Relaxed structures from a DFT study of the midpoint of the slip by 1/6[11-2] on (111) in a random fcc Cu0.917Al0.083 alloy

They can include metastable forms and reference structures, such as a clean host or a free molecule. Learned potentials proposed many of the starting structures, and made any amorphous part.

The alloy (Al6Cu66), relaxed in r2SCAN with the slip held at 50% of its length:
72
Lattice="7.634 -4.4075 0 0 8.815 0 -0.6362 0.3673 12.5141" pbc="T T T"
Cu 4.445 -1.101 1.145
Cu 7.006 -1.12 1.201
Cu 0.64 1.091 1.209
Cu 3.157 1.128 1.208
Al 5.714 1.107 1.179
Cu 1.896 3.321 1.209
Cu 4.432 3.326 1.198
Cu 6.991 3.294 1.208
Cu 0.633 5.505 1.202
Cu 3.155 5.506 1.157
Cu 5.744 5.49 1.175
Cu 1.887 7.702 1.203
Cu 3.176 -0.366 3.25
Al 4.417 6.211 3.19
Cu 6.994 -2.587 3.272
Cu 5.722 -0.379 3.277
Cu 1.899 1.835 3.27
Cu 4.444 1.834 3.278
Cu 6.994 1.834 3.286
Cu 0.629 4.041 3.272
Cu 3.157 4.023 3.278
Cu 5.722 4.019 3.268
Cu 1.889 6.24 3.273
Cu 0.635 8.441 3.269
Cu 3.203 -1.836 5.336
Cu 1.939 0.356 5.31
Cu 0.671 2.586 5.326
Cu 3.194 2.573 5.344
Cu 5.727 2.565 5.349
Cu 4.465 4.771 5.345
Cu 7.009 4.75 5.331
Cu 0.649 6.979 5.343
Al 5.779 -1.821 5.409
Cu 4.465 0.377 5.35
Cu 7.021 0.387 5.357
Cu 1.921 4.786 5.351
Cu 4.459 -1.098 7.435
Al 0.689 1.077 7.361
Cu 3.209 1.104 7.413
Cu 5.738 1.101 7.424
Cu 1.935 3.324 7.414
Cu 4.463 3.302 7.418
Cu 7 3.282 7.412
Cu 0.652 5.514 7.425
Cu 3.196 5.509 7.423
Cu 5.739 5.49 7.45
Cu 1.928 7.695 7.41
Cu 7.036 -1.089 7.46
Cu 3.167 -0.36 9.484
Cu 5.714 -0.344 9.496
Cu 4.45 1.847 9.479
Cu 6.995 1.833 9.491
Cu 1.903 1.859 9.492
Cu 3.183 4.048 9.492
Cu 5.709 4.029 9.505
Cu 0.644 4.064 9.517
Cu 1.904 6.244 9.484
Cu 4.431 6.251 9.498
Cu 0.613 8.442 9.489
Al 6.954 -2.542 9.583
Cu 4.452 0.373 11.534
Cu 3.167 6.967 11.546
Cu 5.689 -1.818 11.6
Al 1.9 0.366 11.587
Cu 6.988 0.373 11.584
Cu 0.633 2.593 11.614
Cu 3.189 2.581 11.57
Cu 5.733 2.577 11.554
Cu 1.905 4.768 11.567
Cu 4.438 4.779 11.57
Cu 6.972 4.768 11.608
Cu 0.632 6.965 11.569

The alloy (Al6Cu66), relaxed in r2SCAN with the slip held at 50% of its length:
72
Lattice="7.634 -4.4075 0 0 8.815 0 0 -0.7346 12.5184" pbc="T T T"
Cu 6.372 -3.672 1.089
Cu 2.533 -1.479 1.121
Cu 5.069 -1.49 1.127
Cu 7.632 -1.483 1.129
Cu 1.268 0.736 1.136
Cu 3.812 0.744 1.144
Al 6.353 0.735 1.144
Cu 2.536 2.94 1.125
Cu 5.076 2.968 1.116
Cu 1.263 5.128 1.112
Cu 3.78 5.144 1.06
Cu 0.006 7.348 1.117
Cu 7.617 -3.677 3.246
Cu 6.361 2.9 3.241
Cu 2.533 5.144 3.239
Al 5.049 5.104 3.16
Cu 1.272 7.351 3.246
Cu 3.803 -1.462 3.251
Cu 6.359 -1.462 3.265
Cu 2.532 0.73 3.255
Cu 5.074 0.721 3.287
Cu 1.269 2.938 3.251
Cu 3.794 2.903 3.263
Cu 0.015 5.141 3.278
Cu 2.573 -0.743 5.302
Cu 5.102 -0.729 5.345
Cu 1.304 1.484 5.306
Cu 3.827 1.469 5.341
Cu 6.367 1.462 5.341
Cu 0.026 3.693 5.345
Cu 2.556 3.686 5.329
Cu 5.102 3.666 5.318
Cu 1.292 5.882 5.328
Cu 3.841 5.874 5.318
Cu 0.008 8.057 5.305
Al 6.412 -2.92 5.382
Al 1.323 -0.021 7.34
Cu 5.098 -2.204 7.422
Cu 3.846 0.001 7.405
Cu 6.374 -0.001 7.415
Cu 0.034 2.216 7.439
Cu 2.568 2.225 7.397
Cu 5.1 2.199 7.407
Cu 1.289 4.415 7.409
Cu 3.833 4.404 7.403
Cu 6.37 4.386 7.426
Cu 0.004 6.59 7.396
Cu 2.57 6.595 7.394
Cu 3.809 -1.461 9.478
Cu 6.345 -1.446 9.494
Cu 5.085 0.743 9.479
Cu 7.627 0.735 9.481
Cu 2.54 0.758 9.473
Cu 3.818 2.947 9.475
Cu 6.348 2.923 9.49
Cu 1.279 2.962 9.495
Cu 2.541 5.145 9.469
Cu 5.064 5.15 9.487
Cu 1.257 7.342 9.466
Al 7.588 -3.647 9.551
Cu 2.539 3.672 11.542
Cu 5.082 3.68 11.545
Cu 1.264 5.861 11.547
Cu 3.804 5.876 11.544
Cu 6.337 -2.924 11.585
Al 2.535 -0.731 11.571
Cu 5.082 -0.731 11.559
Cu 7.628 -0.735 11.56
Cu 1.27 1.486 11.588
Cu 3.817 1.487 11.558
Cu 6.353 1.47 11.561
Cu 7.62 3.661 11.573

The alloy (Al6Cu66), relaxed in r2SCAN with the slip held at 50% of its length:
72
Lattice="7.634 -4.4075 0 0 8.815 0 0.6362 0.3673 12.5127" pbc="T T T"
Cu 5.068 -1.474 1.101
Cu 7.626 -1.477 1.111
Cu 1.266 0.734 1.114
Cu 3.804 0.745 1.113
Al 6.355 0.743 1.106
Cu 2.536 2.942 1.111
Cu 7.636 2.941 1.111
Cu 5.08 2.951 1.103
Cu 1.271 5.132 1.1
Cu 3.802 5.133 1.095
Cu 6.358 5.139 1.106
Cu 2.531 7.333 1.103
Cu 7.64 -2.953 3.17
Cu 3.799 -0.743 3.17
Cu 6.342 -0.732 3.185
Cu 2.537 1.462 3.169
Cu 5.075 1.465 3.2
Cu 7.639 1.475 3.195
Cu 3.795 3.648 3.185
Cu 1.254 3.668 3.18
Cu 6.366 3.657 3.189
Al 5.066 5.85 3.184
Cu 2.521 5.865 3.175
Cu 1.279 8.076 3.172
Cu 4.464 -1.823 5.324
Al 7.034 -1.833 5.323
Cu 0.642 0.344 5.29
Cu 3.214 0.365 5.278
Cu 5.747 0.374 5.325
Cu 1.952 2.591 5.287
Cu 4.47 2.571 5.322
Cu 6.998 2.561 5.324
Cu 0.666 4.794 5.323
Cu 3.203 4.793 5.309
Cu 5.738 4.754 5.339
Cu 1.915 6.982 5.306
Al 1.958 1.078 7.317
Cu 7.011 -3.321 7.409
Cu 3.198 -1.118 7.384
Cu 5.739 -1.103 7.398
Cu 4.483 1.098 7.384
Cu 7.014 1.102 7.397
Cu 0.667 3.316 7.403
Cu 3.208 3.327 7.38
Cu 5.735 3.297 7.404
Cu 1.926 5.516 7.391
Cu 4.467 5.51 7.397
Cu 0.636 7.694 7.38
Cu 1.888 -0.371 9.449
Cu 3.177 1.858 9.449
Cu 5.701 -2.563 9.473
Cu 4.445 -0.365 9.455
Cu 6.983 -0.346 9.466
Cu 5.721 1.842 9.46
Al 0.595 1.868 9.53
Cu 6.982 4.032 9.477
Cu 1.917 4.062 9.473
Cu 4.454 4.051 9.467
Cu 0.629 6.244 9.458
Cu 3.174 6.246 9.461
Cu 4.441 -1.845 11.538
Al 3.171 0.369 11.541
Cu 5.717 0.37 11.528
Cu 4.452 2.589 11.537
Cu 6.991 2.575 11.532
Cu 0.632 4.773 11.534
Cu 3.181 4.778 11.539
Cu 5.717 4.782 11.545
Cu 1.896 6.965 11.532
Cu 6.973 -1.827 11.567
Cu 0.617 0.359 11.565
Cu 1.908 2.59 11.568

The alloy (Al6Cu66), relaxed in r2SCAN with the slip held at 50% of its length:
72
Lattice="7.634 -4.4075 0 0 8.815 0 -0.6362 0.3673 12.5164" pbc="T T T"
Cu 5.067 -1.464 1.082
Cu 1.26 0.735 1.108
Cu 3.803 0.748 1.098
Al 6.359 0.738 1.093
Cu -0.008 2.929 1.099
Cu 2.534 2.94 1.091
Cu 5.081 2.947 1.076
Cu 1.276 5.134 1.082
Cu 3.797 5.13 1.057
Cu 6.36 5.138 1.076
Cu 0.003 7.345 1.093
Cu 2.535 7.338 1.093
Al 5.045 5.844 3.113
Cu 3.8 -0.726 3.173
Cu 6.354 -0.743 3.194
Cu -0.012 1.46 3.175
Cu 2.542 1.462 3.155
Cu 5.084 1.466 3.176
Cu 3.799 3.648 3.157
Cu 1.267 3.674 3.154
Cu 6.359 3.65 3.15
Cu 0.005 5.875 3.176
Cu 2.526 5.87 3.159
Cu 1.276 8.073 3.159
Cu 3.819 -2.197 5.244
Cu 2.548 0.006 5.242
Cu 1.324 2.219 5.193
Cu 3.839 2.213 5.236
Cu 6.372 2.191 5.236
Cu 2.57 4.416 5.23
Cu 5.111 4.406 5.243
Cu 1.287 6.599 5.238
Cu 0.019 8.776 5.203
Al 6.408 -2.186 5.325
Cu 5.086 0.021 5.26
Cu 0.024 4.418 5.26
Al 0.703 1.072 7.299
Cu 4.477 -1.11 7.376
Cu 7.017 -1.073 7.432
Cu 3.23 1.096 7.365
Cu 5.74 1.115 7.383
Cu 1.925 3.317 7.353
Cu 4.456 3.304 7.377
Cu 7.002 3.295 7.357
Cu 0.646 5.521 7.385
Cu 3.184 5.501 7.377
Cu 5.721 5.492 7.413
Cu 1.942 7.683 7.367
Cu 3.177 -0.363 9.437
Cu 4.447 1.848 9.444
Cu 6.99 1.836 9.449
Cu 1.905 1.856 9.429
Cu 3.181 4.05 9.447
Cu 1.901 6.246 9.449
Cu 0.619 8.442 9.429
Al 6.957 -2.546 9.515
Cu 5.706 -0.34 9.464
Cu 5.711 4.027 9.461
Cu 0.648 4.063 9.47
Cu 4.424 6.252 9.459
Al 1.897 0.371 11.529
Cu 4.444 0.376 11.516
Cu 6.996 0.365 11.528
Cu 3.176 2.59 11.517
Cu 5.719 2.574 11.518
Cu 1.908 4.776 11.522
Cu 4.447 4.78 11.523
Cu 6.982 4.763 11.549
Cu 0.625 6.966 11.519
Cu 3.169 6.975 11.521
Cu 5.701 -1.827 11.551
Cu 0.633 2.586 11.557

The alloy (Al6Cu66), relaxed in r2SCAN with the slip held at 50% of its length:
72
Lattice="7.634 -4.4075 0 0 8.815 0 0 -0.7346 12.521" pbc="T T T"
Cu 3.794 5.131 1.039
Cu 6.363 -3.678 1.057
Cu 2.534 -1.477 1.075
Cu 5.068 -1.466 1.056
Cu 7.627 -1.478 1.083
Cu 1.261 0.733 1.088
Al 6.357 0.739 1.073
Cu 3.802 0.751 1.081
Cu 2.535 2.939 1.077
Cu 5.08 2.949 1.065
Cu 1.273 5.132 1.066
Cu 0.004 7.343 1.077
Al 5.048 -2.972 3.086
Cu 1.272 -0.739 3.145
Cu 3.807 -0.729 3.14
Cu 2.536 1.465 3.143
Cu 1.268 3.672 3.144
Cu 3.797 3.651 3.147
Cu 6.361 3.651 3.14
Cu 2.522 5.872 3.146
Cu 7.628 -2.949 3.157
Cu 6.355 -0.747 3.169
Cu 5.08 1.465 3.163
Cu 0.003 5.875 3.164
Cu 3.837 -2.204 5.218
Cu 0.01 -0.026 5.209
Cu 2.571 -0.009 5.193
Cu 5.101 0.009 5.235
Cu 1.309 2.225 5.204
Cu 3.829 2.205 5.222
Cu 6.366 2.196 5.227
Cu 0.025 4.428 5.235
Cu 2.559 4.419 5.224
Cu 5.101 4.4 5.227
Cu 1.287 6.614 5.226
Al 6.414 -2.191 5.303
Al 1.323 0.732 7.228
Cu 6.375 -3.703 7.336
Cu 2.567 -1.486 7.29
Cu 5.094 -1.466 7.321
Cu 3.841 0.73 7.293
Cu 6.375 0.73 7.307
Cu 5.099 2.922 7.299
Cu 0.03 2.961 7.338
Cu 2.573 2.96 7.298
Cu 1.292 5.147 7.305
Cu 3.835 5.14 7.305
Cu 0.004 7.324 7.294
Cu 3.808 -1.467 9.432
Cu 6.345 -1.444 9.447
Cu 5.08 0.748 9.425
Cu 7.627 0.736 9.427
Cu 2.539 0.757 9.423
Cu 6.344 2.931 9.435
Cu 3.817 2.956 9.434
Cu 2.538 5.147 9.428
Cu 5.065 5.156 9.445
Cu 1.261 7.335 9.423
Al 7.591 -3.661 9.518
Cu 1.284 2.955 9.451
Cu 6.336 -2.925 11.538
Al 2.533 -0.733 11.517
Cu 5.08 -0.724 11.502
Cu 7.632 -0.737 11.507
Cu 1.27 1.485 11.546
Cu 3.816 1.49 11.506
Cu 6.355 1.474 11.502
Cu 2.544 3.674 11.508
Cu 5.083 3.679 11.51
Cu 7.616 3.656 11.534
Cu 1.262 5.861 11.507
Cu 3.803 5.871 11.507

The alloy (Al6Cu66), relaxed in r2SCAN with the slip held at 50% of its length:
72
Lattice="7.634 -4.4075 0 0 8.815 0 0.6362 0.3673 12.519" pbc="T T T"
Cu 5.066 -1.465 1.049
Cu 5.077 2.953 1.046
Cu 3.792 5.127 1.012
Cu 6.363 5.135 1.048
Cu 7.631 -1.479 1.069
Cu 1.264 0.734 1.072
Al 6.356 0.74 1.063
Cu 3.803 0.753 1.062
Cu 2.529 2.938 1.05
Cu 7.641 2.934 1.067
Cu 1.277 5.132 1.057
Cu 2.535 7.34 1.059
Cu 7.625 -2.951 3.141
Cu 3.807 -0.727 3.125
Cu 2.536 1.467 3.124
Cu 5.081 1.467 3.148
Cu 6.36 3.647 3.126
Cu 1.268 3.671 3.129
Cu 3.794 3.65 3.126
Al 5.046 5.84 3.068
Cu 2.526 5.875 3.128
Cu 1.273 8.079 3.131
Cu 6.356 -0.746 3.157
Cu 7.638 1.466 3.152
Cu 2.57 -0.006 5.179
Cu 5.103 0.011 5.223
Cu 7.658 0.018 5.227
Cu 1.306 2.218 5.186
Cu 3.829 2.207 5.204
Cu 6.368 2.196 5.217
Cu 2.556 4.419 5.204
Cu 5.101 4.4 5.208
Cu 7.643 4.381 5.197
Cu 1.29 6.614 5.209
Cu 3.839 6.616 5.203
Al 6.415 -2.191 5.285
Al 1.317 0.712 7.229
Cu 5.101 -1.465 7.306
Cu 7.674 -1.458 7.333
Cu 3.844 0.735 7.275
Cu 6.377 0.734 7.302
Cu 5.099 2.929 7.281
Cu 7.641 2.916 7.282
Cu 2.57 2.958 7.27
Cu 1.289 5.15 7.286
Cu 3.827 5.143 7.277
Cu 6.37 5.117 7.319
Cu 2.568 7.333 7.279
Cu 3.809 -0.728 9.35
Cu 2.537 1.498 9.341
Cu 3.821 3.683 9.343
Cu 6.354 -0.718 9.381
Cu 5.08 1.469 9.359
Cu 7.636 1.472 9.368
Cu 6.342 3.648 9.367
Cu 1.291 3.706 9.377
Cu 2.539 5.886 9.351
Cu 5.051 5.878 9.359
Cu 1.26 8.09 9.366
Al 7.579 -2.918 9.453
Cu 4.439 -1.84 11.486
Cu 6.979 -1.811 11.542
Cu 0.63 0.351 11.534
Al 3.178 0.369 11.494
Cu 5.72 0.381 11.494
Cu 1.886 2.567 11.505
Cu 4.447 2.596 11.483
Cu 6.994 2.579 11.494
Cu 0.633 4.776 11.503
Cu 3.164 4.764 11.472
Cu 5.727 4.79 11.48
Cu 1.899 6.957 11.494

The alloy (Al6Cu66), relaxed in r2SCAN with the slip held at 50% of its length:
72
Lattice="7.6341 -4.4075 0 0 8.8151 0 -0.6362 0.3673 12.5148" pbc="T T T"
Cu 5.727 -3.294 1.207
Cu 1.918 -1.081 1.18
Cu 4.46 -1.108 1.195
Cu 6.997 -1.109 1.187
Cu 0.635 1.117 1.178
Cu 3.196 1.095 1.174
Cu 5.717 1.086 1.237
Cu 1.93 3.303 1.162
Cu 4.475 3.304 1.19
Al 0.652 5.52 1.192
Cu 3.206 5.519 1.176
Cu 7 3.35 1.253
Al 1.914 1.834 3.243
Cu 3.193 4.058 3.247
Cu 4.457 -2.564 3.27
Cu 6.987 -2.584 3.276
Cu 3.194 -0.371 3.256
Cu 5.726 -0.384 3.279
Cu 4.462 1.839 3.269
Cu 6.988 1.835 3.289
Cu 0.622 4.035 3.264
Cu 5.715 4.045 3.291
Cu 1.916 6.264 3.265
Cu 0.629 8.444 3.279
Cu 3.182 -1.829 5.341
Cu 5.723 -1.846 5.35
Cu 1.879 0.341 5.315
Cu 4.463 0.357 5.322
Cu 3.191 2.578 5.323
Cu 5.719 2.568 5.347
Cu 4.455 4.783 5.349
Cu 6.984 0.356 5.354
Cu 0.618 2.555 5.351
Al 1.9 4.784 5.351
Cu 6.977 4.762 5.358
Cu 0.613 6.975 5.354
Al 3.118 1.061 7.337
Cu 4.453 -1.123 7.412
Cu 6.983 -1.111 7.429
Cu 0.598 1.086 7.422
Cu 5.71 1.091 7.417
Cu 1.887 3.304 7.425
Cu 4.44 3.305 7.422
Cu 6.976 3.295 7.425
Cu 0.613 5.502 7.441
Cu 3.18 5.51 7.434
Cu 5.715 5.503 7.427
Cu 1.879 7.684 7.42
Cu 4.459 -2.57 9.498
Cu 6.998 -2.571 9.496
Cu 3.179 -0.379 9.485
Cu 5.732 -0.385 9.5
Cu 1.902 1.835 9.486
Al 4.449 1.836 9.507
Cu 6.999 1.837 9.516
Cu 0.638 4.037 9.493
Cu 3.171 4.059 9.501
Cu 5.726 4.05 9.511
Cu 1.915 6.242 9.491
Cu 0.634 8.448 9.491
Cu 7.022 -4.026 11.578
Cu 3.208 -1.818 11.562
Cu 5.738 -1.84 11.575
Cu 7.025 0.348 11.566
Cu 1.929 0.379 11.56
Cu 4.471 0.378 11.59
Cu 0.647 2.568 11.555
Cu 3.176 2.593 11.576
Cu 1.918 4.789 11.562
Cu 4.45 4.807 11.584
Cu 0.692 6.99 11.552
Al 5.779 2.608 11.675

The alloy (Al6Cu66), relaxed in r2SCAN with the slip held at 50% of its length:
72
Lattice="7.6341 -4.4075 0 0 8.8151 0 0 -0.7346 12.5186" pbc="T T T"
Cu 6.36 -3.664 1.11
Cu 5.101 -1.481 1.106
Cu 7.627 -1.485 1.094
Cu 2.566 -1.44 1.12
Cu 3.848 0.74 1.099
Cu 1.277 0.754 1.083
Cu 2.558 2.926 1.113
Cu 5.096 2.955 1.146
Al 1.275 5.148 1.142
Cu 3.821 5.144 1.125
Cu 6.369 0.712 1.151
Cu 0.015 7.394 1.158
Cu 7.629 -3.68 3.236
Cu 3.836 -1.476 3.243
Cu 6.362 -1.474 3.239
Al 2.541 0.731 3.215
Cu 1.254 2.953 3.236
Cu 5.102 5.146 3.249
Cu 5.091 0.742 3.252
Cu 7.616 0.733 3.286
Cu 6.355 2.937 3.274
Cu 3.826 2.955 3.256
Cu 2.561 5.159 3.271
Cu 1.265 7.319 3.262
Cu 6.363 -2.943 5.325
Cu 2.515 -0.762 5.293
Cu 5.102 -0.744 5.303
Cu 7.615 -0.746 5.336
Cu 1.254 1.456 5.324
Cu 3.82 1.47 5.31
Cu 6.351 1.47 5.336
Al 2.534 3.679 5.339
Cu 5.094 3.682 5.339
Cu 7.614 3.662 5.333
Cu 1.248 5.871 5.35
Cu 3.824 5.882 5.335
Al 3.753 -0.044 7.32
Cu 5.092 -2.225 7.397
Cu 7.624 -2.213 7.408
Cu 1.234 -0.017 7.4
Cu 6.348 -0.007 7.399
Cu 2.521 2.2 7.412
Cu 5.073 2.201 7.406
Cu 7.612 2.198 7.41
Cu 1.248 4.399 7.426
Cu 3.813 4.406 7.426
Cu 6.351 4.405 7.409
Cu 2.517 6.58 7.412
Cu 3.817 -1.483 9.474
Cu 6.373 -1.486 9.475
Cu 0.002 0.738 9.477
Cu 2.537 0.731 9.474
Al 5.088 0.732 9.485
Cu 1.274 2.939 9.484
Cu 6.36 2.948 9.49
Cu 3.806 2.953 9.489
Cu 0.005 5.146 9.498
Cu 2.544 5.139 9.493
Cu 5.091 5.141 9.485
Cu 1.272 7.346 9.479
Cu 6.37 -2.938 11.545
Cu 2.565 -0.721 11.55
Cu 1.287 1.479 11.543
Cu 0.023 8.111 11.55
Cu 5.112 -0.738 11.561
Cu 3.831 1.482 11.563
Cu 0.017 3.665 11.556
Cu 2.555 3.677 11.561
Cu 5.092 3.693 11.567
Cu 1.312 5.901 11.565
Cu 3.834 5.884 11.558
Al 6.422 1.503 11.656

The alloy (Al6Cu66), relaxed in r2SCAN with the slip held at 50% of its length:
72
Lattice="7.6341 -4.4075 0 0 8.8151 0 0.6362 0.3673 12.5174" pbc="T T T"
Cu 5.104 -1.478 1.098
Cu 7.634 -1.484 1.097
Cu 1.281 0.743 1.089
Cu 3.834 0.738 1.088
Cu 6.361 0.717 1.133
Cu 2.554 2.945 1.081
Cu 5.092 2.949 1.127
Cu 6.363 5.142 1.112
Al 1.275 5.153 1.111
Cu 3.827 5.158 1.093
Cu 2.565 7.369 1.09
Cu 7.657 2.97 1.153
Cu 7.619 -2.949 3.181
Cu 6.363 -0.752 3.183
Cu 3.841 -0.736 3.157
Al 2.546 1.47 3.162
Cu 5.101 1.468 3.175
Cu 7.621 1.468 3.206
Cu 1.259 3.671 3.194
Cu 3.814 3.688 3.16
Cu 6.357 3.672 3.2
Cu 2.547 5.902 3.178
Cu 5.088 5.874 3.18
Cu 1.281 8.082 3.199
Cu 4.455 -1.825 5.307
Cu 6.998 -1.84 5.317
Cu 3.143 0.329 5.278
Cu 0.614 0.357 5.32
Cu 5.74 0.361 5.287
Cu 1.896 2.557 5.328
Cu 4.455 2.576 5.28
Cu 6.988 2.569 5.318
Cu 0.62 4.764 5.33
Al 3.18 4.786 5.318
Cu 5.733 4.784 5.321
Cu 1.878 6.965 5.327
Al 4.389 1.06 7.292
Cu 6.987 -3.309 7.397
Cu 3.151 -1.133 7.394
Cu 5.723 -1.122 7.383
Cu 1.871 1.084 7.393
Cu 6.983 1.092 7.387
Cu 0.626 3.296 7.399
Cu 3.16 3.305 7.395
Cu 5.709 3.303 7.386
Cu 1.887 5.5 7.409
Cu 4.452 5.51 7.402
Cu 0.613 7.706 7.394
Cu 5.728 -2.572 9.471
Cu 1.907 -0.366 9.466
Cu 4.451 -0.378 9.457
Cu 7.007 -0.388 9.464
Cu 0.638 1.837 9.467
Cu 3.175 1.838 9.456
Al 5.723 1.834 9.464
Cu 1.909 4.039 9.468
Cu 6.996 4.049 9.477
Cu 4.445 4.057 9.467
Cu 0.641 6.244 9.478
Cu 3.182 6.243 9.467
Cu 4.472 -1.825 11.535
Cu 7.008 -1.839 11.543
Cu 0.66 0.395 11.546
Cu 3.198 0.384 11.536
Cu 5.745 0.365 11.549
Cu 1.922 2.577 11.53
Cu 4.468 2.585 11.543
Cu 0.652 4.762 11.541
Cu 3.192 4.784 11.531
Cu 1.947 7.001 11.536
Al 7.061 2.606 11.638
Cu 5.73 4.795 11.554

The alloy (Al6Cu66), relaxed in r2SCAN with the slip held at 50% of its length:
72
Lattice="7.6341 -4.4075 0 0 8.8151 0 -0.6362 0.3673 12.5136" pbc="T T T"
Cu 6.368 -3.673 1.097
Cu 5.102 -1.475 1.083
Cu 2.565 -1.448 1.074
Cu 1.281 0.743 1.071
Cu 3.832 0.739 1.075
Cu 6.36 0.718 1.12
Cu -0.001 2.924 1.089
Cu 2.554 2.948 1.072
Cu 5.088 2.95 1.111
Al 1.281 5.152 1.094
Cu 3.831 5.159 1.085
Cu 0.018 7.372 1.129
Cu 3.836 -0.744 3.141
Al 2.547 1.471 3.149
Cu 5.101 -2.935 3.158
Cu 6.355 -0.748 3.177
Cu -0.01 1.46 3.175
Cu 5.103 1.467 3.163
Cu 1.251 3.67 3.18
Cu 3.822 3.697 3.16
Cu 6.36 3.673 3.176
Cu -0.011 5.875 3.187
Cu 2.549 5.898 3.169
Cu 1.265 8.076 3.161
Cu 2.534 -0.054 5.186
Cu 5.073 -0.003 5.236
Cu 3.843 2.208 5.206
Cu 6.356 2.211 5.243
Cu 5.102 4.419 5.235
Cu 1.244 6.61 5.243
Cu 3.819 6.603 5.235
Cu 6.352 -2.202 5.254
Cu 1.262 2.186 5.27
Cu -0.037 4.403 5.258
Al 2.534 4.414 5.267
Cu -0.013 8.811 5.252
Al 3.104 1.071 7.264
Cu 4.455 -1.125 7.369
Cu 6.986 -1.119 7.389
Cu 0.579 1.088 7.396
Cu 5.729 1.082 7.36
Cu 1.875 3.309 7.401
Cu 4.435 3.299 7.356
Cu 6.983 3.287 7.375
Cu 0.633 5.498 7.38
Cu 3.179 5.521 7.399
Cu 5.711 5.498 7.383
Cu 1.883 7.697 7.368
Cu 3.177 -0.375 9.434
Cu 5.733 -0.386 9.447
Cu 1.902 1.835 9.44
Al 4.452 1.832 9.433
Cu 1.909 6.246 9.45
Cu 4.457 -2.571 9.461
Cu 6.993 -2.568 9.465
Cu 7.006 1.832 9.456
Cu 0.634 4.042 9.459
Cu 5.729 4.047 9.456
Cu 3.177 4.057 9.452
Cu 0.634 8.447 9.451
Cu 7.022 -4.015 11.529
Cu 3.199 -1.823 11.517
Cu 5.734 -1.837 11.53
Cu 1.927 0.383 11.517
Cu 4.471 0.367 11.528
Cu 7.012 0.354 11.527
Cu 0.653 2.578 11.516
Cu 3.196 2.584 11.525
Cu 1.924 4.785 11.513
Cu 4.459 4.795 11.539
Cu 0.672 7 11.517
Al 5.784 2.604 11.61

The alloy (Al6Cu66), relaxed in r2SCAN with the slip held at 50% of its length:
72
Lattice="7.6341 -4.4075 0 0 8.8151 0 0 -0.7346 12.5211" pbc="T T T"
Cu 1.281 0.745 1.05
Cu 2.556 2.946 1.044
Cu 6.364 -3.675 1.08
Cu 5.103 -1.477 1.069
Cu 2.564 -1.444 1.059
Cu 3.836 0.738 1.053
Cu 6.36 0.718 1.104
Cu 0 2.924 1.063
Cu 5.089 2.949 1.093
Al 1.28 5.154 1.071
Cu 3.83 5.157 1.068
Cu 0.017 7.373 1.114
Cu 7.623 -2.95 3.149
Cu 5.097 -2.936 3.147
Cu 3.835 -0.74 3.13
Al 2.549 1.469 3.124
Cu 5.101 1.471 3.15
Cu 1.256 3.672 3.148
Cu 3.822 3.693 3.142
Cu 6.362 -0.751 3.154
Cu 1.264 -0.737 3.151
Cu 7.622 1.467 3.169
Cu 6.355 3.671 3.166
Cu 2.551 5.9 3.152
Cu 7.612 -4.42 5.232
Cu 3.823 -2.198 5.23
Cu 6.36 -2.212 5.232
Cu 2.515 -0.031 5.189
Cu 5.098 -0.01 5.2
Cu 7.617 -0.013 5.234
Cu 1.255 2.185 5.229
Cu 3.825 2.216 5.203
Cu 6.355 2.202 5.231
Al 2.536 4.418 5.241
Cu 5.094 4.415 5.23
Cu 1.246 6.609 5.231
Al 3.747 0.721 7.197
Cu 6.351 -3.683 7.313
Cu 2.52 -1.505 7.301
Cu 5.087 -1.48 7.306
Cu 7.62 -1.484 7.309
Cu 1.234 0.707 7.299
Cu 6.347 0.728 7.295
Cu 2.517 2.936 7.309
Cu 5.082 2.934 7.306
Cu 7.616 2.927 7.305
Cu 1.246 5.133 7.321
Cu 3.819 5.135 7.324
Cu 3.806 -1.489 9.439
Cu 6.372 -1.504 9.441
Cu 0.004 0.741 9.442
Cu 2.546 0.748 9.413
Al 5.095 0.699 9.437
Cu 1.272 2.951 9.435
Cu 3.811 2.956 9.431
Cu 5.09 5.14 9.447
Cu 2.542 5.151 9.435
Cu 1.267 7.357 9.431
Cu 7.633 0.737 9.45
Cu 6.365 2.95 9.451
Cu 6.372 -2.946 11.522
Cu 2.562 -0.713 11.502
Cu 5.111 -0.743 11.52
Cu 1.288 1.48 11.496
Cu 3.834 1.483 11.507
Cu 0.013 3.66 11.513
Cu 2.557 3.685 11.497
Cu 5.093 3.69 11.523
Cu 1.31 5.903 11.505
Cu 3.834 5.887 11.515
Cu 0.025 8.109 11.519
Al 6.421 1.504 11.601
